Relaxed structures: antimonene on ZrNCl

In the stack, the two sheets are strained by up to about 3% to share a cell.

The stack (Cl8N8Sb6Zr8), relaxed in r2SCAN+rVV10:
30
Lattice="7.1321 0 0 -3.566 6.1766 0 0 0 25.5186" pbc="T T F"
Cl 1.783 1.029 6.969
Cl 5.349 1.03 6.969
Cl 0 4.118 6.969
Cl 3.566 4.118 6.969
Zr 0 0 8.786
Zr 3.566 0 8.786
Zr -1.783 3.088 8.786
Zr 1.783 3.088 8.786
N 0 2.059 9.255
N 3.566 2.059 9.255
N -1.783 5.147 9.255
N 1.783 5.147 9.255
N 0 0 10.978
N 3.566 0 10.978
N -1.782 3.088 10.978
N 1.783 3.089 10.978
Zr 0 2.059 11.446
Zr 3.566 2.059 11.444
Zr -1.783 5.147 11.445
Zr 1.783 5.147 11.446
Cl 1.777 1.035 13.261
Cl 5.346 1.024 13.266
Cl 0.002 4.119 13.272
Cl 3.574 4.116 13.254
Sb 2.693 0.164 16.896
Sb -0.876 2.233 16.893
Sb 2.679 4.289 16.901
Sb 0.311 0.172 18.507
Sb 3.877 2.229 18.507
Sb 0.308 4.287 18.517
